Relaxed structures from a DFT study of the fcc Rh(111) / 12.4 C atoms per nm² / fcc Rh(111) junction

They can include metastable forms and reference structures, such as a clean host or a free molecule. Learned potentials proposed many of the starting structures, and made any amorphous part.

The stack (C7Rh90), relaxed in r2SCAN under constraints:
97
Lattice="8.0623 0 0 -4.0312 6.9822 0 0 0 34" pbc="T T F"
Rh 0 1.552 6.5
Rh 2.687 1.552 6.5
Rh 5.375 1.552 6.5
Rh -1.344 3.879 6.5
Rh 1.344 3.879 6.5
Rh 4.031 3.879 6.5
Rh -2.687 6.206 6.5
Rh 0 6.206 6.5
Rh 2.687 6.206 6.5
Rh 1.344 0.776 8.694
Rh 4.031 0.776 8.694
Rh 6.719 0.776 8.694
Rh 0 3.103 8.694
Rh 2.687 3.103 8.694
Rh 5.375 3.103 8.694
Rh -1.344 5.431 8.694
Rh 1.344 5.431 8.694
Rh 4.031 5.431 8.694
Rh 2.686 0 10.863
Rh 1.345 2.327 10.863
Rh 4.031 2.325 10.863
Rh 6.719 2.325 10.863
Rh 0 4.654 10.863
Rh 2.687 4.656 10.864
Rh 5.374 4.654 10.863
Rh 1.345 6.98 10.864
Rh 4.03 6.98 10.864
Rh 5.379 1.549 13.044
Rh -1.344 3.878 13.042
Rh 1.344 3.883 13.045
Rh -2.692 6.204 13.044
Rh -0.008 1.552 13.058
Rh 2.688 1.551 13.052
Rh 4.036 3.884 13.059
Rh 0.003 6.198 13.058
Rh 2.688 6.205 13.077
Rh 6.738 0.743 15.306
Rh 1.343 0.815 15.274
Rh 3.996 0.752 15.275
Rh 0.017 3.083 15.298
Rh 2.724 3.08 15.275
Rh 5.352 3.096 15.299
Rh 3.996 5.426 15.306
Rh -1.336 5.452 15.298
Rh 1.36 5.46 15.306
C 5.326 1.437 16.555
C -1.343 3.879 16.571
C 1.468 3.892 16.556
C -2.761 6.305 16.555
Rh 2.688 0.06 17.813
Rh 1.393 2.301 17.815
Rh 3.982 2.302 17.814
Rh 6.676 2.329 17.885
Rh 0.022 4.62 17.884
Rh -2.666 4.694 17.886
Rh 2.701 4.703 17.874
Rh 1.376 6.95 17.875
Rh 3.986 6.973 17.875
C 0.039 1.571 19.126
C 4.027 3.837 19.124
C -0.04 6.231 19.125
Rh 1.38 0.755 20.355
Rh 4.029 0.819 20.353
Rh 6.699 0.759 20.354
Rh 0.001 3.145 20.364
Rh 2.651 3.081 20.355
Rh 5.408 3.081 20.365
Rh -1.381 5.412 20.366
Rh 1.366 5.422 20.353
Rh 4.025 5.456 20.353
Rh 5.376 1.547 22.584
Rh -0.002 1.551 22.595
Rh 2.686 1.55 22.571
Rh -1.345 3.877 22.58
Rh 1.346 3.88 22.583
Rh 4.031 3.878 22.595
Rh -2.691 6.206 22.584
Rh -0.001 6.204 22.595
Rh 2.686 6.205 22.576
Rh -0.001 0 24.74
Rh 2.687 0 24.74
Rh 5.374 0 24.74
Rh -1.344 2.327 24.74
Rh 1.343 2.327 24.74
Rh 4.03 2.327 24.74
Rh -2.688 4.655 24.74
Rh -0.001 4.655 24.74
Rh 2.687 4.655 24.74
Rh 1.343 0.776 26.934
Rh 4.03 0.776 26.934
Rh 6.718 0.776 26.934
Rh -0.001 3.103 26.934
Rh 2.687 3.103 26.934
Rh 5.374 3.103 26.934
Rh -1.344 5.43 26.934
Rh 1.343 5.43 26.934
Rh 4.03 5.43 26.934

The stack (C7Rh90), relaxed in r2SCAN under constraints:
97
Lattice="8.0623 0 0 -4.0312 6.9822 0 0 0 34" pbc="T T F"
Rh 0 1.552 6.5
Rh 2.687 1.552 6.5
Rh 5.375 1.552 6.5
Rh -1.344 3.879 6.5
Rh 1.344 3.879 6.5
Rh 4.031 3.879 6.5
Rh -2.687 6.206 6.5
Rh 0 6.206 6.5
Rh 2.687 6.206 6.5
Rh 1.344 0.776 8.694
Rh 4.031 0.776 8.694
Rh 6.719 0.776 8.694
Rh 0 3.103 8.694
Rh 2.687 3.103 8.694
Rh 5.375 3.103 8.694
Rh -1.344 5.431 8.694
Rh 1.344 5.431 8.694
Rh 4.031 5.431 8.694
Rh 8.061 0 10.846
Rh 1.344 2.331 10.837
Rh 4.031 2.326 10.836
Rh -2.683 4.652 10.837
Rh 1.34 6.979 10.836
Rh -1.346 2.334 10.853
Rh 2.683 4.647 10.853
Rh 0 4.653 10.867
Rh -1.335 6.98 10.853
Rh -0.037 1.531 13.076
Rh 2.67 1.533 13.097
Rh 5.398 1.546 13.098
Rh -1.308 3.877 13.107
Rh 1.327 3.913 13.109
Rh 4.024 3.903 13.098
Rh -2.687 6.25 13.077
Rh -0.02 6.175 13.105
Rh 2.723 6.185 13.075
C 1.22 2.343 14.356
C 4.031 2.33 14.372
C -2.614 4.755 14.357
C 1.392 6.871 14.355
Rh 1.296 0.75 15.614
Rh 6.767 0.75 15.615
Rh 4.032 5.49 15.616
Rh 4.074 0.778 15.684
Rh 2.666 3.069 15.685
Rh 5.353 3.143 15.685
Rh -0.013 3.15 15.673
Rh -1.298 5.422 15.672
Rh 1.313 5.399 15.67
C 2.65 0.019 16.933
C 6.721 2.287 16.932
C 2.723 4.679 16.933
Rh -1.339 3.908 18.149
Rh 1.318 3.873 18.15
Rh 2.687 6.253 18.148
Rh 0.038 1.533 18.15
Rh 5.34 1.533 18.162
Rh 2.685 1.595 18.16
Rh 4.068 3.864 18.163
Rh -2.726 6.188 18.15
Rh 0.02 6.192 18.151
Rh 0 0.008 20.369
Rh 2.686 0.008 20.388
Rh 5.372 0.007 20.389
Rh -1.343 2.335 20.388
Rh 1.344 2.337 20.389
Rh 4.031 2.335 20.38
Rh -2.686 4.661 20.389
Rh 0 4.662 20.38
Rh 2.687 4.665 20.388
Rh 0 1.558 22.584
Rh 2.688 1.561 22.586
Rh 5.373 1.559 22.587
Rh -1.343 3.888 22.586
Rh 1.341 3.887 22.586
Rh 4.031 3.885 22.586
Rh -2.69 6.214 22.585
Rh 0 6.212 22.586
Rh 2.688 6.216 22.585
Rh 1.343 0.783 24.751
Rh 4.031 0.783 24.751
Rh 6.718 0.783 24.751
Rh -0.001 3.11 24.751
Rh 2.687 3.11 24.751
Rh 5.374 3.11 24.751
Rh -1.344 5.438 24.751
Rh 1.343 5.438 24.751
Rh 4.031 5.438 24.751
Rh -0.001 0.007 26.945
Rh 2.687 0.007 26.945
Rh 5.374 0.007 26.945
Rh -1.344 2.334 26.945
Rh 1.343 2.334 26.945
Rh 4.031 2.334 26.945
Rh -2.688 4.662 26.945
Rh -0.001 4.662 26.945
Rh 2.687 4.662 26.945

The stack (C7Rh90), relaxed in r2SCAN under constraints:
97
Lattice="8.0623 0 0 -4.0312 6.9822 0 0 0 34" pbc="T T F"
Rh 0 1.552 6.5
Rh 2.687 1.552 6.5
Rh 5.375 1.552 6.5
Rh -1.344 3.879 6.5
Rh 1.344 3.879 6.5
Rh 4.031 3.879 6.5
Rh -2.687 6.206 6.5
Rh 0 6.206 6.5
Rh 2.687 6.206 6.5
Rh 1.344 0.776 8.694
Rh 4.031 0.776 8.694
Rh 6.719 0.776 8.694
Rh 0 3.103 8.694
Rh 2.687 3.103 8.694
Rh 5.375 3.103 8.694
Rh -1.344 5.431 8.694
Rh 1.344 5.431 8.694
Rh 4.031 5.431 8.694
Rh -1.343 2.326 10.859
Rh 1.345 2.33 10.865
Rh 4.029 2.328 10.866
Rh 0.001 4.653 10.862
Rh 2.686 4.656 10.865
Rh 5.372 4.654 10.866
Rh -1.343 6.98 10.863
Rh 1.345 6.98 10.861
Rh 4.03 6.979 10.865
Rh -0.006 1.554 13.05
Rh 2.689 1.556 13.044
Rh 5.376 1.555 13.04
Rh -1.347 3.876 13.039
Rh -2.692 6.202 13.043
Rh 1.338 3.89 13.068
Rh 4.041 3.872 13.064
Rh -0.004 6.209 13.058
Rh 2.675 6.205 13.069
Rh 6.754 0.735 15.267
Rh 1.322 0.787 15.294
Rh 4.041 0.751 15.293
Rh 0.051 3.089 15.268
Rh 5.378 3.099 15.325
Rh 2.674 3.165 15.303
Rh -1.319 5.431 15.293
Rh 1.358 5.421 15.311
Rh 3.97 5.408 15.303
C 5.462 1.439 16.563
C 2.667 1.643 16.563
C -1.203 3.858 16.562
C -2.777 6.177 16.562
Rh 2.733 4.63 17.715
Rh 0.135 4.625 17.813
Rh 1.438 6.879 17.812
Rh 2.687 0.001 17.854
Rh -1.312 2.309 17.891
Rh 4.075 2.262 17.89
Rh 1.385 2.368 17.878
Rh -2.61 4.651 17.889
Rh 4.018 6.929 17.878
C 3.993 3.9 19.091
C 0.03 6.188 19.11
C 0.073 1.511 19.151
Rh 4.058 0.796 20.348
Rh 2.673 3.078 20.345
Rh 1.397 5.399 20.334
Rh 4.045 5.455 20.342
Rh 1.414 0.734 20.385
Rh 6.711 0.749 20.355
Rh 0.019 3.123 20.354
Rh 5.411 3.081 20.352
Rh -1.347 5.396 20.351
Rh 0.017 1.54 22.595
Rh 2.709 1.543 22.576
Rh 5.396 1.539 22.575
Rh -1.326 3.864 22.576
Rh 1.361 3.869 22.573
Rh 4.05 3.866 22.586
Rh -2.67 6.189 22.576
Rh 0.018 6.194 22.588
Rh 2.702 6.193 22.572
Rh -1.325 2.315 24.735
Rh 1.363 2.315 24.735
Rh 4.05 2.315 24.735
Rh -2.668 4.643 24.735
Rh 0.019 4.643 24.735
Rh 2.707 4.643 24.735
Rh -4.012 6.97 24.735
Rh -1.325 6.97 24.735
Rh 1.363 6.97 24.735
Rh 1.363 0.764 26.929
Rh 4.05 0.764 26.929
Rh 6.738 0.764 26.929
Rh 0.019 3.091 26.929
Rh 2.707 3.091 26.929
Rh 5.394 3.091 26.929
Rh -1.325 5.419 26.929
Rh 1.363 5.419 26.929
Rh 4.05 5.419 26.929

The stack (C7Rh90), relaxed in r2SCAN under constraints:
97
Lattice="8.0623 0 0 -4.0312 6.9822 0 0 0 34" pbc="T T F"
Rh 0 1.552 6.5
Rh 2.687 1.552 6.5
Rh 5.375 1.552 6.5
Rh -1.344 3.879 6.5
Rh 1.344 3.879 6.5
Rh 4.031 3.879 6.5
Rh -2.687 6.206 6.5
Rh 0 6.206 6.5
Rh 2.687 6.206 6.5
Rh 1.344 0.776 8.694
Rh 4.031 0.776 8.694
Rh 6.719 0.776 8.694
Rh 0 3.103 8.694
Rh 2.687 3.103 8.694
Rh 5.375 3.103 8.694
Rh -1.344 5.431 8.694
Rh 1.344 5.431 8.694
Rh 4.031 5.431 8.694
Rh 6.717 2.325 10.829
Rh 2.689 0.002 10.874
Rh 1.343 2.332 10.865
Rh 4.029 2.335 10.856
Rh 0.01 4.648 10.861
Rh 2.688 4.65 10.864
Rh 5.365 4.65 10.861
Rh 1.348 6.976 10.858
Rh 4.027 6.978 10.862
Rh 0.045 1.521 13.033
Rh 5.299 1.512 13.027
Rh -1.347 3.956 13.021
Rh 2.68 1.552 13.092
Rh 1.376 3.884 13.086
Rh 4.01 3.886 13.092
Rh -2.7 6.207 13.072
Rh 0.012 6.206 13.078
Rh 2.691 6.188 13.067
C 6.656 2.357 14.192
Rh -1.317 5.418 15.328
Rh 1.41 5.393 15.318
Rh 4.001 5.386 15.315
Rh 6.717 0.745 15.427
Rh 1.388 0.784 15.361
Rh 4.041 0.828 15.353
Rh 0.048 3.136 15.388
Rh 2.726 3.092 15.352
Rh 5.325 3.123 15.459
C -2.734 6.109 16.592
C 0.132 6.221 16.578
C 0.004 1.611 16.677
Rh 2.692 4.648 17.737
Rh 4.021 2.355 17.771
Rh 0.047 0.012 17.943
Rh 5.384 0.054 17.903
Rh 6.658 2.321 17.903
Rh 1.392 2.412 17.851
Rh 0.062 4.637 17.853
Rh 5.326 4.589 17.865
Rh -1.32 6.937 17.888
C 2.732 1.568 19.113
C -1.308 3.913 19.142
C 2.672 6.105 19.108
Rh 4.092 0.76 20.349
Rh 2.718 3.138 20.338
Rh 1.341 0.757 20.363
Rh 6.741 0.783 20.359
Rh 0.053 3.072 20.359
Rh 5.373 3.077 20.356
Rh 1.323 5.389 20.368
Rh 4.081 5.398 20.356
Rh -1.324 5.475 20.376
Rh 0.022 1.541 22.584
Rh 2.713 1.542 22.593
Rh 5.402 1.544 22.579
Rh -1.319 3.87 22.597
Rh 1.371 3.864 22.573
Rh 4.059 3.866 22.58
Rh -2.668 6.197 22.58
Rh 0.028 6.201 22.583
Rh 2.713 6.196 22.594
Rh -1.319 2.319 24.74
Rh 1.368 2.319 24.74
Rh 4.056 2.319 24.74
Rh -2.663 4.646 24.74
Rh 0.025 4.646 24.74
Rh 2.712 4.646 24.74
Rh -4.007 6.973 24.74
Rh -1.319 6.973 24.74
Rh 1.368 6.973 24.74
Rh 1.368 0.767 26.935
Rh 4.056 0.767 26.935
Rh 6.743 0.767 26.935
Rh 0.025 3.094 26.935
Rh 2.712 3.094 26.935
Rh 5.4 3.094 26.935
Rh -1.319 5.422 26.935
Rh 1.368 5.422 26.935
Rh 4.056 5.422 26.935

The stack (C7Rh90), relaxed in r2SCAN under constraints:
97
Lattice="8.0623 0 0 -4.0312 6.9822 0 0 0 34" pbc="T T F"
Rh 0 1.552 6.5
Rh 2.687 1.552 6.5
Rh 5.375 1.552 6.5
Rh -1.344 3.879 6.5
Rh 1.344 3.879 6.5
Rh 4.031 3.879 6.5
Rh -2.687 6.206 6.5
Rh 0 6.206 6.5
Rh 2.687 6.206 6.5
Rh 1.344 0.776 8.694
Rh 4.031 0.776 8.694
Rh 6.719 0.776 8.694
Rh 0 3.103 8.694
Rh 2.687 3.103 8.694
Rh 5.375 3.103 8.694
Rh -1.344 5.431 8.694
Rh 1.344 5.431 8.694
Rh 4.031 5.431 8.694
Rh 6.715 2.329 10.843
Rh 0.002 0.003 10.863
Rh 1.343 2.324 10.863
Rh 4.028 2.327 10.868
Rh -2.688 4.659 10.868
Rh 0 4.657 10.868
Rh 2.691 4.653 10.859
Rh -1.342 6.981 10.869
Rh 1.342 6.981 10.868
Rh 5.38 1.553 13.036
Rh -1.342 3.875 13.036
Rh 1.345 3.88 13.038
Rh 2.688 6.207 13.038
Rh -0.014 1.56 13.055
Rh 2.679 1.556 13.062
Rh 4.032 3.879 13.075
Rh -2.694 6.212 13.062
Rh 0.011 6.201 13.074
Rh 1.335 0.78 15.316
Rh 4.012 0.766 15.32
Rh 6.741 0.77 15.316
Rh 0.016 3.085 15.316
Rh 2.716 3.088 15.288
Rh 5.362 3.11 15.325
Rh -1.346 5.449 15.32
Rh 1.381 5.408 15.323
Rh 4.057 5.412 15.288
C 1.417 3.785 16.648
C 2.806 6.191 16.648
C 2.558 0.074 16.699
C 5.37 1.52 16.661
C -1.316 3.9 16.663
Rh 4.022 0.763 18.019
Rh 6.765 0.766 18.045
Rh 2.678 3.035 18.031
Rh 0.033 3.068 18.045
Rh 5.435 3.069 18.036
Rh -1.336 5.447 18.017
Rh 1.428 5.382 18.029
Rh 4.085 5.475 18.033
Rh 1.319 0.791 18.111
C 4.025 3.882 19.273
C 0.066 6.169 19.334
Rh 0.045 0.006 20.404
Rh -1.282 2.291 20.414
Rh 1.36 2.284 20.403
Rh 2.673 0.008 20.467
Rh 5.482 0.021 20.472
Rh 4.064 2.281 20.474
Rh 0.035 4.551 20.47
Rh -2.631 4.65 20.476
Rh 2.683 4.658 20.504
Rh 0.034 1.533 22.643
Rh 2.722 1.539 22.671
Rh 5.41 1.541 22.675
Rh -1.316 3.856 22.674
Rh 1.384 3.852 22.673
Rh 4.069 3.859 22.703
Rh -2.657 6.183 22.671
Rh 0.035 6.187 22.689
Rh 2.731 6.186 22.674
Rh 1.379 0.755 24.836
Rh 4.067 0.755 24.836
Rh 6.754 0.755 24.836
Rh 0.036 3.083 24.836
Rh 2.723 3.083 24.836
Rh 5.41 3.083 24.836
Rh -1.308 5.41 24.836
Rh 1.379 5.41 24.836
Rh 4.067 5.41 24.836
Rh -1.308 2.307 27.03
Rh 1.379 2.307 27.03
Rh 4.067 2.307 27.03
Rh -2.652 4.634 27.03
Rh 0.036 4.634 27.03
Rh 2.723 4.634 27.03
Rh -3.996 6.962 27.03
Rh -1.308 6.962 27.03
Rh 1.379 6.962 27.03

The stack (C7Rh90), relaxed in r2SCAN under constraints:
97
Lattice="8.0623 0 0 -4.0312 6.9822 0 0 0 34" pbc="T T F"
Rh 0 1.552 6.5
Rh 2.687 1.552 6.5
Rh 5.375 1.552 6.5
Rh -1.344 3.879 6.5
Rh 1.344 3.879 6.5
Rh 4.031 3.879 6.5
Rh -2.687 6.206 6.5
Rh 0 6.206 6.5
Rh 2.687 6.206 6.5
Rh 1.344 0.776 8.694
Rh 4.031 0.776 8.694
Rh 6.719 0.776 8.694
Rh 0 3.103 8.694
Rh 2.687 3.103 8.694
Rh 5.375 3.103 8.694
Rh -1.344 5.431 8.694
Rh 1.344 5.431 8.694
Rh 4.031 5.431 8.694
Rh 4.031 2.328 10.841
Rh -2.688 4.657 10.845
Rh 0.001 0.002 10.874
Rh 2.686 0.002 10.87
Rh -1.341 2.328 10.868
Rh 1.345 2.327 10.87
Rh -0.001 4.65 10.863
Rh 2.685 4.655 10.87
Rh 1.346 6.981 10.867
Rh 5.366 1.556 13.037
Rh 4.036 3.874 13.023
Rh 0 6.208 13.04
Rh -0.004 1.559 13.06
Rh 2.703 1.554 13.057
Rh -1.354 3.877 13.071
Rh 1.338 3.883 13.066
Rh -2.678 6.202 13.058
Rh 2.681 6.204 13.07
Rh 4.028 0.749 15.319
Rh 1.357 0.785 15.336
Rh 6.728 0.768 15.317
Rh 0 3.117 15.335
Rh 2.669 3.11 15.318
Rh 5.387 3.11 15.319
Rh -1.343 5.397 15.285
Rh 1.325 5.415 15.29
Rh 4.033 5.444 15.309
C -0.032 6.115 16.638
C 0.038 0.013 16.675
C 5.365 1.529 16.661
C 1.313 2.39 16.674
C 3.974 3.912 16.664
Rh 6.716 0.784 18.024
Rh 5.302 3.088 18.025
Rh 1.274 5.378 18.019
Rh -1.387 5.497 18.024
Rh 4.011 5.458 18.022
Rh 1.357 0.812 18.072
Rh 4.007 0.751 18.051
Rh 0.023 3.087 18.123
Rh 2.66 3.098 18.066
C -1.43 3.939 19.294
C 2.571 6.196 19.326
Rh 2.604 0.032 20.4
Rh 1.294 2.304 20.439
Rh 3.927 2.313 20.412
Rh 5.229 0.047 20.483
Rh 8.032 0.035 20.467
Rh 6.645 2.309 20.481
Rh 2.607 4.58 20.465
Rh -0.037 4.676 20.501
Rh 5.264 4.685 20.489
Rh -0.074 1.561 22.678
Rh 2.617 1.552 22.655
Rh 5.303 1.567 22.669
Rh -1.42 3.884 22.711
Rh 1.265 3.876 22.677
Rh 3.962 3.878 22.68
Rh -2.757 6.211 22.676
Rh -0.081 6.205 22.677
Rh 2.613 6.208 22.695
Rh 1.271 0.779 24.841
Rh 3.959 0.779 24.841
Rh 6.646 0.779 24.841
Rh -0.073 3.106 24.841
Rh 2.615 3.106 24.841
Rh 5.302 3.106 24.841
Rh -1.416 5.433 24.841
Rh 1.271 5.433 24.841
Rh 3.959 5.433 24.841
Rh 2.615 0.003 27.036
Rh 5.302 0.003 27.036
Rh 7.99 0.003 27.036
Rh 1.271 2.33 27.036
Rh 3.959 2.33 27.036
Rh 6.646 2.33 27.036
Rh -0.073 4.658 27.036
Rh 2.615 4.658 27.036
Rh 5.302 4.658 27.036

The stack (C7Rh90), relaxed in r2SCAN under constraints:
97
Lattice="8.0623 0 0 -4.0312 6.9822 0 0 0 34" pbc="T T F"
Rh 0 1.552 6.5
Rh 2.687 1.552 6.5
Rh 5.375 1.552 6.5
Rh -1.344 3.879 6.5
Rh 1.344 3.879 6.5
Rh 4.031 3.879 6.5
Rh -2.687 6.206 6.5
Rh 0 6.206 6.5
Rh 2.687 6.206 6.5
Rh 1.344 0.776 8.694
Rh 4.031 0.776 8.694
Rh 6.719 0.776 8.694
Rh 0 3.103 8.694
Rh 2.687 3.103 8.694
Rh 5.375 3.103 8.694
Rh -1.344 5.431 8.694
Rh 1.344 5.431 8.694
Rh 4.031 5.431 8.694
Rh 5.377 0.004 10.845
Rh 4.031 2.331 10.848
Rh -0.003 4.652 10.843
Rh -0.001 0 10.868
Rh 2.686 0.001 10.867
Rh 1.343 2.325 10.869
Rh 6.717 2.327 10.875
Rh 2.688 4.657 10.878
Rh 5.374 4.655 10.876
Rh 5.37 1.55 13.045
Rh 1.335 3.884 13.04
Rh 0.005 6.203 13.022
Rh 2.692 1.549 13.052
Rh 0.001 1.562 13.071
Rh -1.332 3.88 13.066
Rh 4.026 3.881 13.061
Rh -2.68 6.212 13.06
Rh 2.674 6.209 13.066
Rh 1.313 0.781 15.302
Rh 4.041 0.772 15.302
Rh 6.738 0.781 15.296
Rh -0.009 3.078 15.32
Rh 2.686 3.068 15.318
Rh 5.385 3.09 15.342
Rh -1.34 5.42 15.313
Rh 1.368 5.411 15.311
Rh 4.041 5.45 15.336
C 1.319 3.812 16.637
C 0.041 6.196 16.635
C -0.022 0.085 16.685
C 3.978 2.293 16.698
C -2.692 4.677 16.694
Rh 4.022 0.743 18.019
Rh 6.681 0.717 18.04
Rh 1.289 0.837 18.035
Rh 5.312 3.122 18.045
Rh -1.332 5.428 18.023
Rh 0.036 3.127 18.111
Rh 2.664 3.117 18.068
Rh 1.363 5.397 18.052
Rh 4.012 5.462 18.066
C 2.591 0.011 19.331
C 6.656 2.279 19.303
Rh 1.31 3.905 20.434
Rh 3.941 3.895 20.421
Rh 2.617 6.175 20.404
Rh -0.02 1.535 20.508
Rh 5.283 1.526 20.497
Rh 2.624 1.628 20.472
Rh -1.401 3.902 20.49
Rh -2.817 6.162 20.49
Rh -0.012 6.175 20.471
Rh 2.629 0.001 22.701
Rh 7.996 0.004 22.682
Rh 1.281 2.334 22.682
Rh 3.978 2.33 22.688
Rh 6.658 2.326 22.718
Rh -0.058 4.649 22.683
Rh 5.318 4.642 22.676
Rh 2.632 4.657 22.66
Rh 1.289 6.981 22.682
Rh 1.286 0.776 24.847
Rh 3.974 0.776 24.847
Rh 6.661 0.776 24.847
Rh -0.057 3.104 24.847
Rh 2.63 3.104 24.847
Rh 5.317 3.104 24.847
Rh -1.401 5.431 24.847
Rh 1.286 5.431 24.847
Rh 3.974 5.431 24.847
Rh -0.057 1.552 27.042
Rh 2.63 1.552 27.042
Rh 5.317 1.552 27.042
Rh -1.401 3.879 27.042
Rh 1.286 3.879 27.042
Rh 3.974 3.879 27.042
Rh -2.745 6.207 27.042
Rh -0.057 6.207 27.042
Rh 2.63 6.207 27.042

The stack (C7Rh90), relaxed in r2SCAN under constraints:
97
Lattice="8.0623 0 0 -4.0312 6.9822 0 0 0 34" pbc="T T F"
Rh 0 1.552 6.5
Rh 2.687 1.552 6.5
Rh 5.375 1.552 6.5
Rh -1.344 3.879 6.5
Rh 1.344 3.879 6.5
Rh 4.031 3.879 6.5
Rh -2.687 6.206 6.5
Rh 0 6.206 6.5
Rh 2.687 6.206 6.5
Rh 1.344 0.776 8.694
Rh 4.031 0.776 8.694
Rh 6.719 0.776 8.694
Rh 0 3.103 8.694
Rh 2.687 3.103 8.694
Rh 5.375 3.103 8.694
Rh -1.344 5.431 8.694
Rh 1.344 5.431 8.694
Rh 4.031 5.431 8.694
Rh -1.343 2.327 10.865
Rh 1.343 2.326 10.865
Rh 4.029 2.323 10.863
Rh -2.684 4.653 10.862
Rh 0 4.654 10.863
Rh 2.686 4.657 10.862
Rh -4.031 6.981 10.865
Rh -1.344 6.981 10.863
Rh 1.344 6.981 10.863
Rh 5.37 1.548 13.044
Rh 1.343 3.885 13.045
Rh 4.032 3.878 13.027
Rh -2.682 6.203 13.043
Rh 2.695 1.547 13.066
Rh 0 1.551 13.057
Rh -1.344 3.887 13.067
Rh 0 6.206 13.069
Rh 2.679 6.201 13.065
Rh 4.01 0.746 15.316
Rh 1.349 0.808 15.287
Rh 6.746 0.752 15.286
Rh -0.031 3.088 15.287
Rh 2.663 3.077 15.28
Rh 5.407 3.092 15.281
Rh -1.309 5.423 15.315
Rh 1.331 5.461 15.315
Rh 4.023 5.461 15.281
C 4.03 3.878 16.496
C 5.406 1.45 16.572
C 1.241 3.904 16.573
C -2.612 6.282 16.573
Rh 1.363 2.314 17.825
Rh -1.339 2.355 17.824
Rh 4.008 6.977 17.824
Rh 2.691 0.062 17.884
Rh 4.01 2.315 17.871
Rh -2.663 4.647 17.87
Rh -0.053 4.631 17.886
Rh 2.685 4.685 17.869
Rh 1.393 6.952 17.885
C -0.002 1.553 19.099
C -0.002 6.208 19.15
C 4.028 3.882 19.233
Rh -0.006 3.138 20.349
Rh 1.373 0.765 20.351
Rh 4.031 0.812 20.378
Rh 6.692 0.757 20.352
Rh 2.643 3.077 20.384
Rh 5.418 3.081 20.383
Rh -1.374 5.416 20.38
Rh 1.371 5.414 20.379
Rh 4.028 5.484 20.381
Rh 2.686 1.549 22.587
Rh -0.001 1.552 22.599
Rh 5.376 1.551 22.599
Rh -1.343 3.881 22.587
Rh 1.341 3.879 22.599
Rh 4.03 3.88 22.617
Rh -2.687 6.208 22.599
Rh -0.001 6.207 22.625
Rh 2.682 6.207 22.587
Rh -0.001 0.002 24.755
Rh 2.686 0.002 24.755
Rh 5.374 0.002 24.755
Rh -1.345 2.329 24.755
Rh 1.343 2.329 24.755
Rh 4.03 2.329 24.755
Rh -2.689 4.656 24.755
Rh -0.001 4.656 24.755
Rh 2.686 4.656 24.755
Rh 1.343 0.777 26.949
Rh 4.03 0.777 26.949
Rh 6.717 0.777 26.949
Rh -0.001 3.105 26.949
Rh 2.686 3.105 26.949
Rh 5.374 3.105 26.949
Rh -1.345 5.432 26.949
Rh 1.343 5.432 26.949
Rh 4.03 5.432 26.949

The stack (C7Rh90), relaxed in r2SCAN under constraints:
97
Lattice="8.0623 0 0 -4.0312 6.9822 0 0 0 34" pbc="T T F"
Rh 0 1.552 6.5
Rh 2.687 1.552 6.5
Rh 5.375 1.552 6.5
Rh -1.344 3.879 6.5
Rh 1.344 3.879 6.5
Rh 4.031 3.879 6.5
Rh -2.687 6.206 6.5
Rh 0 6.206 6.5
Rh 2.687 6.206 6.5
Rh 1.344 0.776 8.694
Rh 4.031 0.776 8.694
Rh 6.719 0.776 8.694
Rh 0 3.103 8.694
Rh 2.687 3.103 8.694
Rh 5.375 3.103 8.694
Rh -1.344 5.431 8.694
Rh 1.344 5.431 8.694
Rh 4.031 5.431 8.694
Rh 5.376 0.002 10.845
Rh 4.027 2.33 10.848
Rh -0.001 4.651 10.846
Rh 5.37 4.657 10.849
Rh -0.001 0.001 10.875
Rh 2.685 0.001 10.873
Rh 1.342 2.328 10.876
Rh 6.716 2.329 10.873
Rh 2.687 4.654 10.88
Rh 5.367 1.551 13.044
Rh -1.346 3.886 13.044
Rh 0.002 6.205 13.029
Rh 2.693 1.545 13.061
Rh -0.01 1.558 13.065
Rh 1.334 3.889 13.067
Rh 4.031 3.88 13.051
Rh -2.678 6.206 13.061
Rh 2.675 6.211 13.067
Rh 1.32 0.788 15.336
Rh 4.065 0.757 15.312
Rh 6.728 0.763 15.294
Rh 0.015 3.1 15.293
Rh 2.696 3.091 15.334
Rh 5.408 3.083 15.335
Rh -1.309 5.41 15.314
Rh 1.393 5.402 15.298
Rh 4.046 5.428 15.335
C 0.134 6.13 16.649
C 7.955 0.008 16.691
C 4.018 2.3 16.69
C 1.283 2.414 16.691
C -2.67 4.677 16.688
Rh 6.661 0.734 18.046
Rh 1.262 0.823 18.045
Rh 4.026 0.753 18.017
Rh 0.006 3.173 18.044
Rh -1.328 5.445 18.019
Rh 2.656 3.141 18.064
Rh 5.318 3.136 18.053
Rh 1.363 5.419 18.091
Rh 3.984 5.439 18.064
C 2.635 0.03 19.341
C -1.331 2.321 19.29
Rh 1.337 3.919 20.409
Rh 3.977 3.91 20.429
Rh 2.649 6.193 20.41
Rh 0.012 1.544 20.517
Rh 2.661 1.648 20.48
Rh 5.326 1.551 20.491
Rh -1.368 3.921 20.49
Rh -2.785 6.182 20.482
Rh 0.023 6.193 20.474
Rh 2.661 0.014 22.7
Rh 5.353 0.017 22.681
Rh 8.027 0.014 22.685
Rh 1.313 2.349 22.684
Rh 4.012 2.345 22.686
Rh 6.689 2.342 22.716
Rh -0.026 4.663 22.682
Rh 2.662 4.668 22.653
Rh 5.348 4.661 22.688
Rh 1.316 0.791 24.848
Rh 4.004 0.791 24.848
Rh 6.691 0.791 24.848
Rh -0.028 3.119 24.848
Rh 2.66 3.119 24.848
Rh 5.347 3.119 24.848
Rh -1.371 5.446 24.848
Rh 1.316 5.446 24.848
Rh 4.004 5.446 24.848
Rh -0.028 1.567 27.042
Rh 2.66 1.567 27.042
Rh 5.347 1.567 27.042
Rh -1.371 3.895 27.042
Rh 1.316 3.895 27.042
Rh 4.004 3.895 27.042
Rh -2.715 6.222 27.042
Rh -0.028 6.222 27.042
Rh 2.66 6.222 27.042
